Relaxed surfaces of Cs2GeO3 (P63)

Miller indices refer to the conventional cell with roughly a = 12.5 Å, c = 6.6 Å. A slab's termination, or an adsorbate's site, needn't be the most stable one. Unless it was free, the lattice is the bulk crystal's, which may come from another functional.

A (10-10) slab (12 Cs, 6 Ge and 18 O atoms), relaxed in PBEsol:
36
Lattice="6.6018 0 0 0 12.5608 0 0 0 27.389" pbc="T T F"
Cs 4.872 2.578 8.261
O 2.548 2.164 9.39
Cs 4.994 11.337 9.676
O 6.394 1.277 10.015
O 2.065 11.994 10.232
Ge 1.501 1.147 10.327
Cs 1.756 4.576 11.079
Cs 5.143 7.732 11.237
O 0.244 9.934 11.336
O 3.207 9.657 11.384
Ge 1.806 10.675 11.466
O 1.797 1.686 12.056
Cs 4.962 2.335 12.455
O 6.357 5.216 12.826
O 3.455 5.418 13.06
O 1.887 11.482 13.104
Ge 1.697 0.671 13.555
Cs 1.797 7.921 13.707
Cs 5.098 10.92 13.682
Ge 4.998 5.61 13.834
O 0.154 0.862 14.329
O 5.188 7.359 14.285
O 3.056 1.064 14.563
Cs 1.661 3.945 14.934
O 5.097 4.594 15.333
Ge 5.107 8.166 15.923
O 6.507 9.184 16.005
O 3.545 8.907 16.053
Cs 1.842 11.109 16.152
Cs 5.057 1.704 16.31
Ge 4.802 5.133 17.062
O 5.366 6.848 17.157
O 3.093 5.003 17.374
Cs 1.693 7.505 17.713
O 5.849 4.116 17.999
Cs 1.571 3.702 19.128

A (11-20) slab (24 Cs, 12 Ge and 36 O atoms), relaxed in PBEsol:
72
Lattice="6.6018 0 0 0 21.7559 0 0 0 32.0441" pbc="T T F"
Cs 1.621 18.524 8.468
O 5.861 18.649 9.605
Cs 5.123 21.578 9.862
Cs 4.941 3.707 10.412
O 3.122 18.247 10.655
O 3.145 1.351 10.993
Ge 4.838 18.271 10.954
O 0.182 1.643 11.123
Cs 4.859 7.708 11.104
O 2.021 3.954 11.203
Ge 1.756 2.194 11.596
Cs 1.723 15.915 11.6
O 5.397 16.747 11.744
O 6.387 5.704 11.945
O 2.574 6.708 11.88
Ge 1.484 5.386 12.161
O 5.174 19.62 12.154
Cs 1.755 20.456 12.187
O 1.864 2.053 13.417
Ge 5.133 16.25 13.478
Cs 5.015 1.297 13.614
O 3.589 15.504 13.731
O 1.753 4.963 13.925
O 6.554 15.374 13.946
Ge 5.077 19.525 13.961
Cs 1.694 7.998 14.473
O 5.132 17.785 14.471
O 3.578 20.19 14.539
Cs 4.89 5.352 14.556
O 6.49 20.292 14.622
Ge 1.624 3.322 14.695
Cs 1.867 13.601 14.771
Cs 1.853 17.626 15.232
O 0.054 3.104 15.405
Cs 1.789 0.104 15.799
O 2.95 3.15 15.803
O 6.251 7.728 16.241
Cs 5.09 10.774 16.245
O 3.355 7.774 16.639
Cs 5.154 15.008 16.812
Ge 4.925 7.556 17.349
Cs 5.168 19.033 17.273
O 3.189 12.342 17.422
Cs 1.589 5.526 17.488
O 0.277 12.444 17.505
Cs 4.995 2.88 17.571
O 1.831 14.849 17.573
O 5.054 5.915 18.119
Ge 1.776 13.109 18.083
O 3.253 17.26 18.098
O 0.288 17.13 18.313
Cs 1.714 9.581 18.43
O 5.165 8.825 18.627
Ge 1.832 16.384 18.566
Ge 4.785 5.492 19.883
Cs 5.056 12.178 19.857
O 1.873 13.014 19.89
O 3.087 5.174 20.099
O 5.875 4.17 20.164
O 2.096 15.887 20.3
Ge 5.057 8.684 20.448
Cs 5.024 16.718 20.444
O 5.322 6.924 20.841
Cs 1.558 3.17 20.94
O 3.483 9.235 20.921
O 6.446 9.527 21.051
Ge 1.537 14.363 21.09
O 6.423 14.387 21.389
Cs 1.64 7.171 21.632
Cs 1.822 11.056 22.182
O 2.56 13.985 22.439
Cs 4.921 14.11 23.576

A (12-30) slab (36 Cs, 18 Ge and 54 O atoms), relaxed in PBEsol with the first 68 atoms held:
108
Lattice="6.6018 0 0 0 33.2328 0 0 0 32.7281" pbc="T T F"
O 1.932 6.215 12.422
Cs 4.979 2.631 12.756
Cs 4.979 6.836 12.806
Cs 5.058 20.65 13.169
Cs 4.979 16.645 13.251
Cs 5.058 12.426 13.44
Ge 1.668 4.748 13.455
Ge 4.969 29.224 13.882
Ge 4.969 32.494 13.881
O 6.233 9.543 13.977
O 1.932 16.623 13.981
O 0.053 4.715 14.079
O 2.932 13.979 14.101
O 2.932 19.301 14.184
O 3.353 28.668 14.166
O 3.353 33.018 14.222
O 0.053 14.457 14.395
O 6.233 28.174 14.433
O 6.233 0.263 14.516
O 3.353 9.527 14.538
O 0.053 18.808 14.451
O 2.932 4.7 14.64
O 5.233 30.852 14.636
Ge 1.668 14.981 14.735
Ge 1.668 18.251 14.735
Cs 1.757 1.816 15.176
Ge 4.969 9.495 15.162
Cs 1.757 26.826 15.447
Cs 1.678 30.83 15.366
Cs 1.678 7.407 15.811
Cs 1.678 11.612 15.86
O 5.233 8.028 16.194
O 5.233 10.969 16.206
Cs 5.058 4.904 16.315
Cs 1.757 21.207 16.413
O 1.932 15.142 16.522
O 1.932 18.084 16.534
Cs 4.979 14.499 16.868
Cs 4.979 18.705 16.918
Cs 5.058 32.519 17.281
Cs 4.979 28.514 17.362
Ge 1.668 16.617 17.566
Cs 5.058 24.295 17.552
Ge 4.969 7.86 17.993
Ge 4.969 11.13 17.993
O 6.233 21.412 18.088
O 1.932 28.492 18.092
O 0.053 16.584 18.19
O 2.932 25.848 18.212
O 3.353 7.304 18.277
O 3.353 11.654 18.333
O 2.932 31.17 18.295
O 6.233 6.81 18.544
O 0.053 26.326 18.507
O 6.233 12.132 18.627
O 3.353 21.396 18.649
O 0.053 30.676 18.562
O 5.233 9.488 18.747
O 2.932 16.568 18.752
Ge 1.668 26.85 18.847
Ge 1.668 30.12 18.846
Cs 1.757 13.685 19.288
Ge 4.969 21.364 19.273
Cs 1.678 9.466 19.477
Cs 1.757 5.462 19.559
Cs 1.678 19.276 19.922
Cs 1.678 23.481 19.972
O 5.233 19.897 20.306
Cs 1.723 30.847 8.395
Cs 5.076 8.678 9.196
Cs 5.107 0.569 9.305
Cs 4.968 4.615 9.306
O 6.17 30.971 9.835
O 2.015 4.784 9.873
O 3.086 2.167 10.091
O 2.989 7.471 10.15
O 0.131 2.577 10.267
O 0.074 6.916 10.317
O 3.281 30.888 10.51
Ge 1.74 3.133 10.587
Ge 1.706 6.393 10.615
Ge 4.934 30.862 11.055
Cs 1.669 33.087 11.822
Cs 1.582 28.837 11.937
O 5.268 29.439 12.094
O 5.218 32.349 12.088
Cs 1.765 9.401 12.326
O 1.926 3.288 12.402
O 5.227 22.823 20.327
Cs 5.066 16.711 20.402
O 1.917 26.995 20.641
O 1.967 29.905 20.634
Cs 4.883 30.508 20.792
Cs 4.969 26.257 20.906
Ge 1.633 28.482 21.673
Ge 5.007 19.718 22.113
Ge 5.041 22.978 22.141
O 6.582 28.456 22.218
O 3.375 19.195 22.411
O 3.432 23.534 22.461
O 6.29 18.64 22.578
O 6.387 23.945 22.637
O 5.316 21.327 22.855
O 2.869 28.373 22.893
Cs 1.667 21.496 23.423
Cs 1.806 25.542 23.423
Cs 1.775 17.434 23.532
Cs 5.023 28.497 24.333
